Relaxed surfaces of NbMo2O3 (P4/mmm)

Miller indices refer to the conventional cell with roughly a = 4.1 Å, c = 4.1 Å. A slab's termination, or an adsorbate's site, needn't be the most stable one. Unless it was free, the lattice is the bulk crystal's, which may come from another functional.

A (001) slab (4 Mo, 2 Nb and 6 O atoms), relaxed in RPBE with the first 6 atoms held:
12
Lattice="4.1788 0 0 0 4.1788 0 0 0 21.0711" pbc="T T F"
O 0 0 9.487
Mo 2.089 0 9.487
Mo 0 2.089 9.487
O 2.089 0 11.584
O 0 2.089 11.584
Nb 2.089 2.089 11.584
O 2.089 0 7.433
O 0 2.089 7.433
Nb 2.089 2.089 7.576
Mo 2.089 0 13.596
Mo 0 2.089 13.596
O 0 0 14.203

A (001) slab (4 Mo, 2 Nb and 6 O atoms), relaxed in RPBE with the first 6 atoms held:
12
Lattice="4.1788 0 0 0 4.1788 0 0 0 21.0711" pbc="T T F"
O 2.089 0 6.183
O 0 2.089 6.183
Nb 2.089 2.089 6.326
O 0 0 8.237
Mo 2.089 0 8.237
Mo 0 2.089 8.237
O 2.089 0 10.357
O 0 2.089 10.357
Nb 2.089 2.089 10.558
Mo 2.089 0 12.42
Mo 0 2.089 12.42
O 0 0 13.038

A (001) slab (4 Mo, 2 Nb and 6 O atoms), relaxed in RPBE with the first 6 atoms held:
12
Lattice="4.1788 0 0 0 4.1788 0 0 0 21.0711" pbc="T T F"
O 0 0 5.618
Mo 2.089 0 6.225
Mo 0 2.089 6.225
O 2.089 0 8.237
O 0 2.089 8.237
Nb 2.089 2.089 8.237
O 0 0 10.382
Mo 2.089 0 10.407
Mo 0 2.089 10.407
Nb 2.089 2.089 12.308
O 2.089 0 12.451
O 0 2.089 12.451

A (001) slab with N added as an adsorbate (8 Mo, 1 N, 4 Nb and 12 O atoms), relaxed in RPBE with the first 12 atoms held:
25
Lattice="4.1788 4.1788 0 -4.1788 4.1788 0 0 0 21.0711" pbc="T T F"
O 0 2.089 6.183
O -2.089 4.179 6.183
O 2.089 4.179 6.183
O 0 6.268 6.183
Nb -2.089 2.089 6.326
Nb 2.089 2.089 6.326
O 0 0 8.237
Mo 0 2.089 8.237
Mo -2.089 4.179 8.237
O 0 4.179 8.237
Mo 2.089 4.179 8.237
Mo 0 6.268 8.237
Nb -2.089 2.09 10.429
O -0.022 2.095 10.371
Nb 2.095 2.095 10.427
O -2.084 4.157 10.371
O 2.094 4.211 10.38
O 0.032 6.272 10.38
Mo 0.206 2.101 12.438
Mo -2.078 4.385 12.438
Mo 2.102 3.961 12.461
Mo -0.217 6.281 12.461
O 0.021 0.021 12.695
O 0.004 4.183 12.712
N 2.085 2.085 13.489

A (001) slab (8 Mo, 4 Nb and 12 O atoms), relaxed in RPBE with the first 12 atoms held:
24
Lattice="4.1788 4.1788 0 -4.1788 4.1788 0 0 0 21.0711" pbc="T T F"
O 0 2.089 6.183
O -2.089 4.179 6.183
O 2.089 4.179 6.183
O 0 6.268 6.183
Nb -2.089 2.089 6.326
Nb 2.089 2.089 6.326
O 0 0 8.237
Mo 0 2.089 8.237
Mo -2.089 4.179 8.237
O 0 4.179 8.237
Mo 2.089 4.179 8.237
Mo 0 6.268 8.237
O -0.015 2.091 10.402
Nb 2.092 2.092 10.449
O -2.088 4.164 10.402
O 2.091 4.195 10.404
O 0.016 6.27 10.404
Nb 2.089 6.268 10.399
Mo 0.23 2.087 12.466
Mo 2.088 3.942 12.473
Mo -2.091 4.408 12.466
Mo -0.237 6.266 12.473
O 0.003 0.003 12.767
O -0.003 4.175 12.766
